Relaxed structures: Fdd2 Ba3P4(110) on P63mc InN(11-20)

1 cell of Ba3P4(110) on 2 of InN(11-20), with [001] along [1-100]; the film is strained by −0.8% and −2.5% in the plane and +1.0% along its normal. The learned potential PET-MAD placed the film on the substrate, for up to three pairs of terminations. DFT then relaxed up to 6 Å on each side of the interface, with the rest of the substrate held and the rest of the film rigid, and the same atoms of each slab alone.

The interface (24 Ba, 52 In, 52 N and 32 P atoms), relaxed in r2SCAN+rVV10:
160
Lattice="0 6.1322 0 -11.4461 0 0 0 0 60.48" pbc="T T F"
N -10.735 1.997 7.591
N -5.012 1.997 7.591
N -7.873 4.13 7.594
N -2.15 4.13 7.594
In -8.709 2.245 7.84
In -2.986 2.245 7.84
In -5.847 3.882 7.843
In -0.124 3.882 7.843
In -11.436 0.993 9.343
In -5.713 0.993 9.343
In -8.574 5.137 9.345
In -2.851 5.137 9.345
N -7.876 1.031 9.388
N -2.153 1.031 9.388
N -10.738 5.1 9.389
N -5.014 5.1 9.389
N -10.751 2.032 11.144
N -5.028 2.032 11.144
N -7.89 4.099 11.145
N -2.167 4.099 11.145
In -8.581 2.053 11.182
In -2.858 2.053 11.182
In -11.443 4.077 11.183
In -5.72 4.077 11.183
In -11.435 1.022 12.924
N -7.88 1.022 12.924
In -5.713 1.022 12.924
N -2.157 1.022 12.924
N -10.741 5.11 12.924
In -8.574 5.11 12.924
N -5.018 5.11 12.924
In -2.851 5.11 12.924
N -10.741 2.044 14.694
In -8.574 2.044 14.694
N -5.018 2.044 14.694
In -2.851 2.044 14.694
In -11.435 4.088 14.694
N -7.88 4.088 14.694
In -5.713 4.088 14.694
N -2.157 4.088 14.694
In -11.435 1.022 16.464
N -7.88 1.022 16.464
In -5.713 1.022 16.464
N -2.157 1.022 16.464
N -10.741 5.11 16.464
In -8.574 5.11 16.464
N -5.018 5.11 16.464
In -2.851 5.11 16.464
N -10.741 2.044 18.235
In -8.574 2.044 18.235
N -5.018 2.044 18.235
In -2.851 2.044 18.235
In -11.435 4.088 18.235
N -7.88 4.088 18.235
In -5.713 4.088 18.235
N -2.157 4.088 18.235
In -11.435 1.022 20.005
N -7.88 1.022 20.005
In -5.713 1.022 20.005
N -2.157 1.022 20.005
N -10.741 5.11 20.005
In -8.574 5.11 20.005
N -5.018 5.11 20.005
In -2.851 5.11 20.005
N -10.741 2.044 21.775
In -8.574 2.044 21.775
N -5.018 2.044 21.775
In -2.851 2.044 21.775
In -11.435 4.088 21.775
N -7.88 4.088 21.775
In -5.713 4.088 21.775
N -2.157 4.088 21.775
In -11.435 1.022 23.545
N -7.88 1.022 23.545
In -5.713 1.022 23.545
N -2.157 1.022 23.545
N -10.741 5.11 23.545
In -8.574 5.11 23.545
N -5.018 5.11 23.545
In -2.851 5.11 23.545
In -5.737 4.064 25.249
N -5.018 2.038 25.297
In -2.836 2.025 25.312
N -10.753 2.056 25.314
In -8.6 2.062 25.294
In -11.433 4.11 25.35
N -2.149 4.062 25.289
N -7.908 4.121 25.369
In -5.721 0.947 27.006
N -2.184 0.924 27.031
N -4.972 5.078 27.012
N -7.888 1.06 27.11
In -0.035 1.078 27.115
In -2.79 4.999 27.142
N -10.762 5.159 27.16
In -8.607 5.171 27.18
In -5.768 3.797 28.466
In -8.694 2.311 28.667
N -5.154 1.89 28.838
In -2.997 1.913 28.795
N -10.739 2.14 28.818
N -2.148 3.848 28.818
In -0.06 4.17 28.94
N -7.766 4.206 28.978
P -2.967 6.131 30.499
Ba -6.193 0.244 30.704
Ba -0.4 1.597 31.128
P -10.91 4.778 31.601
P -9.213 0.059 31.912
P -3.481 1.446 32.138
Ba -8.638 3.057 32.915
Ba -2.886 4.47 32.903
P -6.082 4.631 33.609
P -7.803 6.018 33.662
P -2.143 1.384 33.935
Ba -5.221 1.49 34.8
Ba -10.822 6.071 34.851
P -2.485 6.101 35.631
P -9.997 3.056 36.016
Ba -1.702 3.019 36.638
Ba -7.279 4.556 36.757
P -10.362 4.449 37.722
P -6.442 1.544 37.784
P -4.712 2.907 37.811
Ba -9.653 1.399 38.668
Ba -3.938 6.008 38.661
P -3.209 2.92 39.53
P -1.469 1.553 39.555
P -9.023 4.452 39.611
Ba -0.649 4.572 40.582
Ba -6.229 3.005 40.695
P -9.37 3.085 41.327
P -5.437 6.122 41.823
Ba -8.588 6.086 42.444
Ba -2.719 1.49 42.564
P -5.802 1.383 43.529
P -1.882 4.61 43.591
P -0.152 5.974 43.618
Ba -10.824 2.942 44.468
Ba -5.094 4.465 44.475
P -10.095 5.986 45.337
P -4.464 1.386 45.418
P -8.356 4.619 45.362
Ba -7.536 1.506 46.389
Ba -1.669 6.071 46.502
P -4.811 0.019 47.133
P -0.877 3.056 47.63
Ba -4.004 2.995 48.266
Ba -9.635 4.557 48.363
P -1.236 4.465 49.332
P -8.75 1.474 49.51
P -7.055 2.917 49.473
Ba -6.105 6.008 49.997
Ba -0.618 1.438 50.356
P -3.831 1.581 51.206
P -11.312 4.563 51.214
P -5.618 2.871 51.269
Ba -8.706 3.026 52.21
Ba -2.91 4.51 52.202
P -0.234 3.235 52.908

The strained slab of Fdd2 Ba3P4(110) alone (24 Ba and 32 P atoms), relaxed in r2SCAN+rVV10:
56
Lattice="0 6.1322 0 -11.4461 0 0 0 0 35.84" pbc="T T F"
P -3.183 0.109 6.605
Ba -6.138 0.023 7.262
Ba -0.504 1.415 7.257
P -9.229 5.912 8.187
P -3.497 1.479 8.271
P -11.048 4.652 8.267
Ba -2.805 4.501 9.155
Ba -8.767 2.94 9.448
P -6.122 4.533 9.939
P -7.81 5.982 9.989
P -2.175 1.381 10.173
Ba -5.207 1.465 11.108
Ba -10.854 6.058 11.197
P -2.493 6.111 11.914
P -10.026 3.058 12.354
Ba -1.731 3.022 12.975
Ba -7.309 4.559 13.095
P -6.471 1.547 14.122
P -4.742 2.91 14.149
P -10.392 4.451 14.06
Ba -9.683 1.401 15.006
Ba -3.967 6.01 14.999
P -1.499 1.555 15.893
P -3.239 2.922 15.868
P -9.053 4.455 15.949
Ba -0.679 4.575 16.92
Ba -6.259 3.008 17.033
P -9.4 3.087 17.664
P -5.467 6.125 18.16
Ba -8.618 6.088 18.782
Ba -2.749 1.492 18.901
P -5.832 1.385 19.867
P -1.911 4.613 19.929
P -0.182 5.976 19.956
Ba -10.854 2.944 20.806
Ba -5.123 4.467 20.813
P -8.385 4.621 21.7
P -10.125 5.988 21.675
P -4.493 1.388 21.756
Ba -7.565 1.509 22.727
Ba -1.699 6.074 22.84
P -4.84 0.021 23.471
P -0.907 3.058 23.967
Ba -4.034 2.998 24.604
Ba -9.665 4.56 24.701
P -1.266 4.467 25.669
P -8.779 1.476 25.847
P -7.084 2.919 25.81
Ba -6.135 6.011 26.334
Ba -0.648 1.44 26.694
P -3.861 1.583 27.544
P -5.648 2.874 27.606
P -11.342 4.566 27.551
Ba -8.736 3.029 28.548
Ba -2.94 4.513 28.54
P -0.264 3.237 29.245
